Relaxed structures from a DFT study of an O vacancy holding one H in amorphous In-Ga-Zn oxide (In:Ga:Zn = 4:2:3)

They can include metastable forms and reference structures, such as a clean host or a free molecule. Learned potentials proposed many of the starting structures, and made any amorphous part.

A periodic cell (Ga16HIn32O95Zn24, charge +1), relaxed in r2SCAN:
168
Lattice="12.8314 0 0 0 12.8314 0 0 0 12.8314" pbc="T T T"
Zn 0.586 1.588 0.15
O 4.882 2.679 0.12
In 6.815 1.692 0.183
O 12.432 4.543 0.251
Zn 7.252 9.707 0.277
O 0.717 12.372 0.255
Zn 8.813 6.9 0.441
O 2.199 9.38 0.42
O 5.397 10.382 0.363
O 9.6 12.572 0.488
Zn 4.091 8.949 0.575
O 6.204 5.584 0.813
O 2.011 2.341 0.999
O 2.055 6.519 1.01
O 8.452 2.591 1.132
In 1.808 4.394 1.064
In 3.729 1.088 1.214
O 7.685 8.142 1.259
In 10.312 1.677 1.549
Zn 5.269 4.053 1.511
O 11.952 7.225 1.526
O 5.823 0.534 1.615
In 1.639 10.979 1.624
O 9.459 5.57 1.659
Zn 11.404 9.155 1.737
O 7.676 10.854 1.843
Zn 6.386 6.996 2.15
In 11.459 5.073 2.241
O 4.656 7.89 2.201
O 3.521 11.742 2.183
In 5.68 11.342 2.296
Zn 3.547 6.355 2.411
O 11.262 12.778 2.417
O 3.565 4.455 2.46
In 9.4 11.727 2.492
O 0.381 9.501 2.635
In 0.893 7.412 2.713
O 11.146 3.1 2.836
Ga 8.008 2.947 2.915
O 6.212 3.121 2.916
O 0.644 5.187 2.974
Zn 8.039 9.075 2.963
O 9.996 9.682 3.006
O 3.784 1.428 3.355
Ga 9.045 5.88 3.453
O 1.141 11.952 3.493
Zn 5.754 1.329 3.623
O 8.999 1.483 3.63
O 7.72 7.087 3.724
O 6.159 9.647 3.719
Ga 12.331 12.678 3.855
Zn 3.528 3.215 4.022
O 10.745 6.195 4.027
O 2.639 7.291 3.982
O 8.686 4.174 4.14
In 4.382 8.586 4.189
In 3.283 12.352 4.248
O 5.497 12.285 4.269
O 1.659 2.803 4.43
O 8.68 11.732 4.503
Ga 0.748 4.351 4.599
In 0.614 10.073 4.685
O 2.974 10.134 4.821
In 10.537 2.694 4.858
O 0.146 7.855 4.855
Zn 9.999 10.147 5.04
O 11.666 11.303 4.986
O 12.288 1.18 5.134
O 5.336 7.041 5.193
Ga 8.31 0.593 5.32
O 6.961 1.96 5.341
In 6.769 10.853 5.366
O 12.001 4.047 5.501
Ga 1.204 1.592 5.723
In 7.288 7.316 5.837
O 2.115 0.041 5.901
O 4.263 3.531 5.876
Zn 7.711 3.71 5.854
Zn 5.005 5.314 5.864
In 11.256 6.968 5.872
O 8.203 9.309 5.926
In 1.773 7.202 6.018
O 1.598 5.152 6.086
O 9.843 1.112 6.288
Zn 11.302 12.602 6.499
O 6.866 5.249 6.63
O 9.194 6.897 6.639
O 11.018 9.024 6.55
O 5.199 10.261 6.606
Zn 5.558 2.048 6.69
Ga 3.347 9.952 6.668
O 1.022 10.188 6.746
O 7.359 12.432 6.692
O 9.434 3.572 6.845
O 3.372 8.12 6.936
O 4.451 0.65 7.368
O 1.337 2.491 7.355
In 2.856 4.015 7.511
In 12.557 3.976 7.506
Zn 9.302 8.783 7.508
Zn 9.455 5.293 7.638
Zn 1.662 11.993 7.612
O 11.427 5.769 7.73
O 0.499 7.68 7.732
Ga 12.509 9.324 7.686
O 4.281 5.524 7.832
O 10.174 11.638 7.91
O 12.639 12.619 7.977
O 3.202 10.912 8.234
In 5.32 11.59 8.242
Ga 8.411 11.983 8.152
In 9.694 2.115 8.309
O 6.37 2.844 8.366
Ga 4.256 7.305 8.396
O 11.747 2.385 8.588
O 6.082 7.506 8.63
In 6.244 4.995 8.692
O 7.243 10.761 8.791
Ga 3.735 1.256 8.95
O 1.2 4.8 8.902
O 8.306 0.768 9.104
Ga 0.294 1.261 9.223
O 2.086 0.501 9.325
O 8.351 5.014 9.331
In 0.027 6.487 9.309
O 11.853 9.808 9.346
Ga 11.506 11.656 9.28
O 3.551 3.029 9.448
O 9.159 8.425 9.38
Ga 6.717 1.543 9.7
O 3.07 7.664 9.739
O 5.202 0.409 9.82
Zn 3.205 9.612 9.84
In 6.932 8.995 9.953
O 5.066 10.238 10.178
O 9.837 2.827 10.401
Zn 1.906 3.726 10.394
In 9.259 6.578 10.363
O 12.544 12.719 10.524
O 11.344 5.51 10.579
O 1.644 10.348 10.603
O 5.513 5.125 10.66
O 10.245 11.591 10.748
O 0.587 2.424 10.807
Ga 8.426 3.84 10.914
In 10.225 9.491 11.008
O 7.011 2.723 11.109
O 0.652 7.39 11.202
In 1.774 12.271 11.175
In 11.613 3.382 11.308
Zn 4.486 3.661 11.333
O 7.459 7.235 11.353
O 8.158 10.022 11.482
In 5.196 11.783 11.605
O 6.945 0.078 11.699
In 2.704 6.81 11.691
Zn 8.562 11.984 11.69
O 2.716 4.689 11.852
Zn 0.706 9.352 11.921
H 8.764 4.904 12.031
Ga 5.955 6.353 11.965
O 10.199 7.565 11.988
O 4.567 7.539 12.151
O 3.494 12.824 12.202
In 12.02 6.525 12.403
In 11.501 12.222 12.425
O 11.547 1.696 12.7
O 11.72 9.952 12.656

A periodic cell (Ga16HIn32O95Zn24, charge +1), relaxed in HSE06:
168
Lattice="12.8314 0 0 0 12.8314 0 0 0 12.8314" pbc="T T T"
O 4.89 2.683 0.101
In 6.805 1.688 0.167
O 12.428 4.556 0.252
Zn 7.236 9.71 0.281
O 0.698 12.343 0.3
Zn 8.791 6.899 0.42
O 2.198 9.368 0.434
O 5.382 10.386 0.37
Zn 0.518 1.497 0.488
O 9.627 12.554 0.499
Zn 4.094 8.934 0.574
O 6.215 5.58 0.81
O 2.018 2.352 1.02
In 1.814 4.401 1.048
O 2.043 6.511 1.009
O 8.432 2.569 1.133
In 3.744 1.101 1.214
O 7.687 8.151 1.262
Zn 5.272 4.054 1.504
O 11.964 7.218 1.518
O 5.809 0.539 1.608
In 10.273 1.66 1.573
O 9.478 5.583 1.645
In 1.653 10.946 1.644
Zn 11.415 9.145 1.731
O 7.67 10.87 1.837
Zn 6.389 6.999 2.134
In 11.459 5.068 2.238
O 4.657 7.879 2.208
O 3.516 11.728 2.196
In 5.68 11.351 2.292
O 3.563 4.46 2.439
Zn 3.519 6.362 2.414
In 9.406 11.707 2.488
O 11.247 12.791 2.454
In 0.882 7.396 2.725
O 0.389 9.479 2.653
O 11.132 3.099 2.827
Ga 7.993 2.949 2.913
O 6.203 3.115 2.912
O 0.634 5.185 2.968
Zn 8.031 9.086 2.956
O 9.998 9.684 2.996
O 3.777 1.417 3.348
Ga 9.054 5.874 3.433
O 1.133 11.922 3.5
Zn 5.748 1.323 3.618
O 8.99 1.494 3.62
O 7.732 7.078 3.708
O 6.153 9.658 3.719
Ga 12.328 12.652 3.876
Zn 3.526 3.215 4.006
O 10.747 6.182 4.027
O 2.627 7.31 3.984
O 8.67 4.182 4.12
In 4.386 8.584 4.174
In 3.288 12.342 4.241
O 5.49 12.275 4.261
O 1.658 2.812 4.409
O 8.672 11.732 4.48
Ga 0.755 4.359 4.596
In 0.611 10.059 4.69
In 10.552 2.684 4.848
O 3 10.124 4.834
O 0.143 7.844 4.87
Zn 9.992 10.15 5.038
O 11.667 11.289 5.003
O 12.312 1.166 5.134
O 5.347 7.07 5.2
Ga 8.313 0.594 5.302
O 6.955 1.956 5.337
In 6.766 10.855 5.365
O 12.016 4.023 5.494
Ga 1.223 1.602 5.707
Zn 7.71 3.715 5.842
In 7.308 7.31 5.794
O 2.141 0.055 5.887
O 4.26 3.554 5.866
Zn 5.012 5.341 5.888
In 11.251 6.96 5.864
O 8.196 9.301 5.918
In 1.767 7.218 6.032
O 1.621 5.174 6.055
O 9.851 1.118 6.243
Zn 11.322 12.622 6.516
O 6.872 5.268 6.634
O 9.195 6.886 6.62
O 11.011 9.006 6.552
O 5.226 10.28 6.635
Zn 5.539 2.062 6.68
Ga 3.392 9.939 6.668
O 1.007 10.173 6.733
O 7.384 12.423 6.668
O 9.418 3.565 6.834
O 3.367 8.116 6.957
O 1.373 2.518 7.32
O 4.472 0.648 7.404
In 2.861 4.036 7.492
In 12.566 3.963 7.494
Zn 9.297 8.749 7.5
Zn 9.463 5.282 7.629
Zn 1.67 11.982 7.589
O 11.437 5.753 7.701
Ga 12.5 9.317 7.681
O 4.286 5.535 7.848
O 0.495 7.681 7.752
O 10.173 11.698 7.934
O 12.661 12.581 7.995
Ga 8.404 12.005 8.149
O 3.203 10.906 8.219
In 9.707 2.104 8.273
In 5.312 11.598 8.271
O 11.748 2.305 8.422
O 6.342 2.884 8.35
Ga 4.246 7.309 8.426
In 6.255 5.017 8.695
O 6.061 7.518 8.697
O 7.239 10.795 8.809
O 1.2 4.825 8.858
Ga 3.727 1.263 8.966
O 8.287 0.81 9.063
Ga 0.274 1.256 9.208
O 2.081 0.515 9.344
O 8.364 5.02 9.331
In 0.009 6.475 9.303
O 11.84 9.808 9.336
Ga 11.507 11.651 9.29
O 3.542 3.038 9.439
O 9.148 8.414 9.382
Ga 6.704 1.588 9.655
O 5.209 0.447 9.847
O 3.075 7.69 9.767
Zn 3.188 9.642 9.848
In 6.934 9.019 9.95
O 5.061 10.273 10.187
O 9.918 2.841 10.364
Zn 1.886 3.737 10.354
In 9.253 6.578 10.375
O 12.527 12.727 10.541
O 11.349 5.53 10.579
O 1.658 10.402 10.648
O 0.525 2.478 10.681
O 5.533 5.106 10.66
O 10.241 11.572 10.757
Ga 8.481 3.816 10.883
In 10.218 9.483 11.002
O 7.078 2.694 11.095
O 0.651 7.383 11.202
In 1.75 12.326 11.201
Zn 4.455 3.669 11.315
In 11.636 3.375 11.376
O 7.472 7.213 11.38
O 8.153 9.999 11.482
In 5.179 11.796 11.622
In 2.692 6.807 11.692
Zn 8.558 11.961 11.717
O 6.936 0.037 11.76
O 2.689 4.691 11.833
Zn 0.716 9.355 11.919
H 8.825 4.877 12.011
Ga 5.957 6.337 11.962
O 10.203 7.572 11.981
O 4.555 7.5 12.168
O 3.479 12.83 12.223
In 12.015 6.533 12.396
In 11.498 12.203 12.413
O 11.717 9.952 12.648
O 11.566 1.694 12.768

A periodic cell (Ga16In32O96Zn24), relaxed in r2SCAN:
168
Lattice="12.8314 0 0 0 12.8314 0 0 0 12.8314" pbc="T T T"
Zn 0.656 1.577 0.143
In 6.868 1.781 0.247
O 4.897 2.716 0.169
Zn 7.338 9.408 0.241
O 5.488 10.315 0.344
O 0.766 12.378 0.267
O 12.367 4.516 0.407
O 2.189 9.424 0.445
O 9.592 12.553 0.522
Zn 4.062 9.019 0.623
O 6.241 5.653 0.816
Zn 8.284 6.034 0.772
O 8.585 2.624 1.038
O 2.04 2.347 1.062
In 1.731 4.393 1.136
O 1.956 6.518 1.071
In 3.774 1.09 1.23
O 7.864 7.87 1.288
O 11.801 7.151 1.536
O 5.887 0.494 1.567
In 10.339 1.629 1.618
Zn 5.268 4.106 1.556
Zn 11.373 9.131 1.706
In 1.642 10.996 1.66
O 7.728 10.641 1.819
O 9.146 5.076 2.194
O 4.645 7.911 2.245
O 3.563 11.75 2.187
In 11.358 5.061 2.322
Zn 6.371 7.097 2.325
In 5.761 11.295 2.272
Zn 3.478 6.407 2.408
O 11.275 12.714 2.434
O 3.575 4.497 2.491
In 9.408 11.636 2.457
O 0.352 9.48 2.637
In 0.791 7.386 2.747
O 6.426 3.172 2.78
Ga 8.252 3.269 2.817
O 11.201 3.067 2.901
O 0.579 5.194 3.042
Zn 8.137 8.947 2.979
O 10.037 9.64 3.068
O 3.902 1.477 3.357
O 1.155 11.956 3.507
Zn 5.898 1.409 3.563
O 9 1.585 3.58
O 6.149 9.63 3.742
Ga 8.999 5.87 3.917
O 7.69 7.119 3.932
Ga 12.337 12.668 3.876
Zn 3.52 3.231 4.044
O 2.595 7.333 3.983
O 10.758 6.245 4.105
In 4.361 8.595 4.242
O 5.575 12.318 4.209
In 3.366 12.378 4.241
O 1.656 2.803 4.429
O 8.695 11.771 4.449
O 8.761 4.112 4.492
Ga 0.727 4.341 4.647
In 0.616 10.073 4.678
O 2.963 10.166 4.805
In 10.537 2.704 4.902
O 0.124 7.874 4.894
O 11.675 11.307 5.023
Zn 9.996 10.171 5.072
Ga 8.321 0.65 5.244
O 12.309 1.168 5.159
O 5.296 7.018 5.227
O 6.928 1.979 5.346
In 6.776 10.885 5.354
O 11.999 4.038 5.581
Ga 1.223 1.596 5.738
O 2.159 0.054 5.882
O 4.256 3.514 5.905
Zn 5.027 5.277 5.883
In 11.271 6.984 5.965
In 1.768 7.209 6.017
O 8.197 9.374 5.994
Zn 7.728 3.634 6.086
O 1.625 5.166 6.077
In 7.136 7.407 6.153
O 9.829 1.175 6.277
Zn 11.306 12.656 6.508
O 9.164 6.887 6.644
O 11.023 9.04 6.591
O 5.147 10.364 6.572
O 7.391 12.488 6.63
Zn 5.56 1.984 6.701
O 6.832 5.214 6.745
Ga 3.297 9.993 6.663
O 1.041 10.205 6.739
O 3.359 8.157 6.906
O 9.43 3.619 7.109
O 4.397 0.667 7.408
O 1.341 2.504 7.36
In 2.848 4.039 7.522
Zn 9.315 8.791 7.525
In 12.528 3.974 7.59
Zn 1.677 12.043 7.613
Ga 12.535 9.351 7.698
Zn 9.431 5.38 7.817
O 11.43 5.798 7.788
O 0.52 7.702 7.768
O 4.305 5.53 7.866
O 10.176 11.718 7.913
O 12.663 12.649 7.987
Ga 8.404 12.058 8.104
In 5.246 11.646 8.249
Ga 4.306 7.338 8.323
O 6.12 7.752 8.29
O 3.166 10.916 8.253
In 9.73 2.105 8.432
O 6.343 2.726 8.436
O 11.785 2.367 8.678
In 6.188 4.807 8.758
O 7.177 10.938 8.8
O 1.258 4.82 8.872
Ga 3.753 1.31 9.012
O 8.323 0.773 9.148
Ga 0.333 1.256 9.295
In 0.047 6.495 9.344
O 11.842 9.864 9.322
Ga 11.517 11.709 9.282
O 2.116 0.513 9.362
O 8.254 5.119 9.433
O 8.989 8.515 9.361
O 3.554 3.075 9.498
O 3.2 7.663 9.747
In 6.875 9.155 9.845
Zn 3.19 9.601 9.85
O 5.174 0.416 9.869
Ga 6.754 1.479 9.87
O 5.027 10.295 10.185
Zn 1.863 3.762 10.408
O 9.844 2.815 10.489
O 12.586 12.705 10.549
O 11.712 5.298 10.615
In 8.897 6.775 10.605
O 1.631 10.324 10.623
O 5.426 5.182 10.688
O 10.263 11.659 10.754
O 0.637 2.393 10.895
Ga 8.47 3.889 10.949
In 10.225 9.566 10.93
O 7.007 2.828 11.155
O 0.636 7.436 11.249
In 1.822 12.241 11.199
O 7.069 7.562 11.282
In 11.628 3.345 11.416
Zn 4.432 3.693 11.399
O 8.157 10.094 11.497
O 6.979 0.208 11.644
In 2.596 6.805 11.704
O 10.412 7.679 11.664
In 5.266 11.795 11.65
Zn 8.559 12.002 11.741
O 2.654 4.691 11.905
Ga 5.8 6.441 11.975
Zn 0.667 9.367 11.966
O 9.017 5.22 12.056
O 3.538 12.809 12.234
O 4.378 7.488 12.333
In 11.933 6.462 12.379
In 11.524 12.225 12.459
O 11.729 10.018 12.72
O 11.591 1.64 12.768

A periodic cell (Ga16HIn32O95Zn24, net moment 1 μB), relaxed in r2SCAN:
168
Lattice="12.8314 0 0 0 12.8314 0 0 0 12.8314" pbc="T T T"
O 4.816 2.644 0.185
Zn 7.278 9.363 0.228
O 12.603 4.501 0.261
O 6.54 5.209 0.262
O 9.869 5.173 0.336
O 0.706 12.255 0.27
In 6.775 1.728 0.363
O 2.27 9.262 0.357
O 5.455 10.203 0.354
O 9.551 12.629 0.417
Zn 4.159 8.798 0.632
Zn 0.583 1.342 0.705
O 8.533 2.842 0.921
Zn 8.268 6.058 0.942
In 1.791 4.374 1.011
O 2.08 6.484 1.031
O 5.699 0.171 1.176
In 3.724 1.04 1.226
O 2.015 2.315 1.192
O 7.686 7.825 1.299
O 11.894 7.193 1.354
In 10.246 1.69 1.458
Zn 5.398 4.157 1.469
Zn 11.465 9.137 1.584
In 1.716 10.874 1.557
O 7.728 10.602 1.823
In 11.324 5.125 2.063
O 3.54 11.66 2.205
O 4.793 7.782 2.289
In 5.715 11.196 2.29
O 3.676 4.454 2.351
Zn 3.561 6.352 2.375
In 9.374 11.707 2.357
O 11.218 12.803 2.368
O 6.358 2.774 2.505
In 0.853 7.346 2.616
O 0.424 9.438 2.557
O 11.092 3.164 2.688
O 7.809 5.253 2.735
Zn 8.388 8.941 2.784
Ga 8.052 3.336 2.947
O 0.527 5.2 2.926
Zn 6.512 7.079 2.854
O 10.178 9.762 2.929
O 3.817 1.432 3.343
O 8.906 1.591 3.33
O 1.118 11.919 3.417
Zn 5.739 1.452 3.792
O 10.64 6.188 3.809
O 5.997 9.707 3.824
Ga 12.298 12.61 3.781
Zn 3.422 3.249 3.908
O 2.615 7.29 3.941
O 7.986 7.562 4.084
Ga 8.871 5.89 4.229
In 3.307 12.338 4.218
O 5.563 12.374 4.186
In 4.328 8.542 4.262
O 1.569 2.853 4.389
O 8.64 11.808 4.359
Ga 0.597 4.381 4.545
O 8.867 3.987 4.614
In 0.596 10.066 4.604
In 10.604 2.654 4.671
O 0.117 7.865 4.795
O 2.946 10.181 4.788
O 12.285 1.163 4.998
O 5.57 6.973 5.014
Zn 9.965 10.196 4.958
O 11.629 11.31 4.975
Ga 8.371 0.713 5.064
O 6.973 2.045 5.294
In 6.755 10.97 5.354
O 11.885 4.049 5.514
Ga 1.151 1.596 5.652
O 4.111 3.706 5.672
In 11.219 6.988 5.707
Zn 5.104 5.321 5.804
O 2.133 0.091 5.853
O 1.427 5.23 5.97
In 1.755 7.237 5.977
O 9.829 1.262 6.061
O 9.097 6.53 6.143
O 8.281 9.585 6.086
In 7.231 7.668 6.204
Zn 7.842 3.609 6.272
Zn 11.215 12.738 6.426
O 11.039 8.967 6.514
Ga 3.353 10.022 6.621
O 5.183 10.446 6.621
O 7.427 12.665 6.605
O 3.471 8.165 6.7
O 0.993 10.24 6.658
Zn 6.096 1.412 6.892
O 6.74 5.046 6.921
In 2.704 4.064 7.223
O 1.13 2.471 7.301
O 4.497 0.532 7.358
Zn 1.627 12.021 7.549
O 9.321 3.717 7.567
In 12.362 3.993 7.556
O 11.476 5.942 7.611
Ga 12.558 9.302 7.617
Zn 9.531 9.566 7.628
O 4.15 5.622 7.684
Zn 9.508 5.574 7.77
O 0.712 7.77 7.805
O 10.084 11.591 7.806
O 12.566 12.711 7.89
O 6.13 7.943 8.12
Ga 8.394 12.244 8.121
Ga 4.349 7.38 8.227
O 3.106 10.85 8.234
In 5.176 11.59 8.408
O 6.534 2.489 8.523
In 5.67 4.37 8.607
O 1.245 4.801 8.719
O 11.679 2.468 8.825
O 7.192 11.088 8.83
Ga 3.784 1.304 8.87
O 3.655 3.138 9.015
Ga 0.364 1.349 9.102
In 9.615 2.457 9.095
O 2.131 0.493 9.174
O 8.961 8.692 9.206
O 11.804 9.88 9.193
Ga 11.518 11.726 9.203
In 0.103 6.486 9.273
O 8.458 0.786 9.352
O 3.326 7.718 9.718
In 6.901 9.236 9.807
Zn 3.155 9.631 9.882
O 5.09 0.496 9.954
Ga 6.793 1.427 10.117
In 8.894 6.691 10.11
Zn 2.071 3.792 10.187
O 5.028 10.348 10.244
O 11.762 5.207 10.446
O 12.552 12.773 10.449
O 5.326 5.111 10.478
O 1.603 10.401 10.625
O 0.88 2.378 10.661
O 10.256 11.618 10.665
In 10.199 9.513 10.895
H 8.371 5.088 11
O 7.129 7.477 10.995
O 9.951 2.937 11.078
In 1.735 12.371 11.11
O 0.635 7.381 11.207
O 7.168 2.806 11.356
In 11.98 3.286 11.394
O 10.295 7.546 11.378
O 8.155 10.057 11.517
O 6.968 0.17 11.628
Zn 4.542 3.817 11.607
Zn 8.545 11.977 11.628
Ga 5.934 6.334 11.746
In 2.628 6.824 11.681
O 2.711 4.672 11.79
In 5.2 11.832 11.82
Zn 0.687 9.309 11.887
Ga 8.686 3.836 12.088
In 11.749 6.358 12.228
O 3.387 12.754 12.264
O 4.493 7.254 12.35
In 11.506 12.22 12.35
O 11.696 9.975 12.583
O 11.717 1.579 12.787

A periodic cell (Ga16HIn32O95Zn24, net moment 1 μB), relaxed in HSE06:
168
Lattice="12.8314 0 0 0 12.8314 0 0 0 12.8314" pbc="T T T"
O 4.833 2.645 0.175
Zn 7.276 9.382 0.236
O 12.609 4.511 0.28
O 6.509 5.242 0.277
O 9.879 5.169 0.339
O 0.71 12.244 0.275
In 6.78 1.73 0.357
O 2.264 9.281 0.376
O 5.45 10.222 0.351
O 9.576 12.612 0.428
Zn 4.155 8.804 0.619
Zn 0.592 1.323 0.719
O 8.546 2.818 0.908
Zn 8.257 6.038 0.935
In 1.795 4.378 1.005
O 2.066 6.481 1.028
O 5.703 0.192 1.193
In 3.735 1.053 1.214
O 2.027 2.324 1.154
O 7.709 7.829 1.287
O 11.892 7.191 1.357
In 10.252 1.685 1.474
Zn 5.398 4.148 1.473
Zn 11.481 9.143 1.583
In 1.713 10.874 1.574
O 7.722 10.612 1.831
In 11.319 5.134 2.072
O 3.531 11.665 2.209
O 3.67 4.463 2.337
O 4.788 7.776 2.285
In 5.71 11.209 2.283
Zn 3.537 6.36 2.377
In 9.372 11.704 2.359
O 11.201 12.81 2.399
O 6.375 2.782 2.502
In 0.846 7.342 2.62
O 0.432 9.427 2.574
O 11.063 3.181 2.692
O 7.841 5.242 2.733
Zn 6.522 7.114 2.822
Zn 8.414 8.934 2.768
O 0.514 5.214 2.935
O 10.18 9.775 2.922
Ga 8.065 3.336 2.954
O 3.818 1.432 3.326
O 8.906 1.602 3.331
O 1.103 11.899 3.422
Zn 5.743 1.449 3.772
O 10.639 6.184 3.831
O 5.97 9.726 3.816
Ga 12.291 12.599 3.798
Zn 3.413 3.25 3.895
O 2.603 7.311 3.94
O 7.977 7.558 4.073
Ga 8.868 5.89 4.235
In 4.324 8.542 4.243
In 3.311 12.34 4.208
O 5.552 12.373 4.181
O 8.627 11.816 4.347
O 1.557 2.857 4.359
Ga 0.6 4.387 4.545
O 8.865 3.986 4.628
In 0.597 10.06 4.612
In 10.606 2.659 4.669
O 0.11 7.866 4.814
O 2.958 10.18 4.797
O 12.295 1.157 5.001
O 5.56 7.008 5.045
Zn 9.96 10.21 4.958
O 11.628 11.303 4.987
Ga 8.374 0.715 5.062
O 6.968 2.025 5.295
In 6.747 10.978 5.34
O 11.901 4.025 5.514
Ga 1.161 1.607 5.633
O 4.091 3.738 5.652
In 11.21 6.988 5.719
O 2.144 0.102 5.831
Zn 5.111 5.337 5.823
O 9.838 1.262 6.038
O 1.437 5.242 5.959
In 1.743 7.245 5.982
O 9.076 6.542 6.145
O 8.272 9.595 6.077
In 7.226 7.696 6.191
Zn 7.833 3.595 6.276
Zn 11.225 12.749 6.439
O 11.025 8.955 6.518
Ga 3.388 10.012 6.614
O 5.205 10.445 6.628
O 7.437 12.656 6.601
O 3.448 8.159 6.718
O 0.973 10.235 6.654
Zn 6.099 1.389 6.899
O 6.722 5.016 6.935
In 2.711 4.071 7.21
O 1.163 2.49 7.269
O 4.497 0.515 7.38
In 12.391 3.982 7.541
Zn 1.634 12.021 7.528
O 9.262 3.708 7.617
O 11.472 5.912 7.597
Ga 12.546 9.297 7.611
Zn 9.523 9.566 7.63
O 4.152 5.612 7.702
Zn 9.504 5.559 7.755
O 0.678 7.756 7.805
O 10.081 11.597 7.818
O 12.572 12.698 7.907
O 6.128 7.95 8.111
Ga 8.392 12.246 8.124
Ga 4.353 7.374 8.224
O 3.112 10.846 8.213
In 5.177 11.585 8.411
O 6.481 2.469 8.537
In 5.665 4.358 8.613
O 1.24 4.808 8.699
O 11.685 2.439 8.752
O 7.189 11.094 8.832
Ga 3.786 1.299 8.881
O 3.64 3.131 9.014
Ga 0.351 1.33 9.125
In 9.648 2.444 9.101
O 2.126 0.499 9.194
O 8.96 8.694 9.216
O 11.799 9.878 9.188
Ga 11.52 11.716 9.209
O 8.456 0.803 9.336
In 0.094 6.474 9.27
O 3.335 7.713 9.715
In 6.907 9.24 9.797
Zn 3.162 9.627 9.862
O 5.09 0.49 9.964
Ga 6.796 1.422 10.119
In 8.886 6.708 10.14
Zn 2.054 3.788 10.163
O 5.036 10.354 10.238
O 5.347 5.095 10.482
O 11.794 5.209 10.472
O 12.561 12.76 10.462
O 0.842 2.398 10.648
O 1.625 10.399 10.635
O 10.268 11.615 10.674
In 10.198 9.517 10.896
H 8.375 5.093 11.017
O 7.111 7.482 10.982
O 9.991 2.944 11.065
In 1.745 12.355 11.115
O 0.645 7.373 11.203
O 7.205 2.788 11.358
In 11.991 3.303 11.442
O 10.316 7.553 11.366
O 8.165 10.05 11.517
O 6.965 0.161 11.636
Zn 4.52 3.822 11.605
Ga 5.92 6.34 11.74
In 2.622 6.81 11.668
Zn 8.549 11.968 11.653
O 2.697 4.671 11.774
In 5.196 11.835 11.807
Zn 0.7 9.306 11.889
Ga 8.719 3.809 12.083
In 11.755 6.366 12.235
O 4.473 7.262 12.329
O 3.392 12.755 12.263
In 11.514 12.218 12.351
O 11.701 9.98 12.581
O 11.72 1.577 12.812
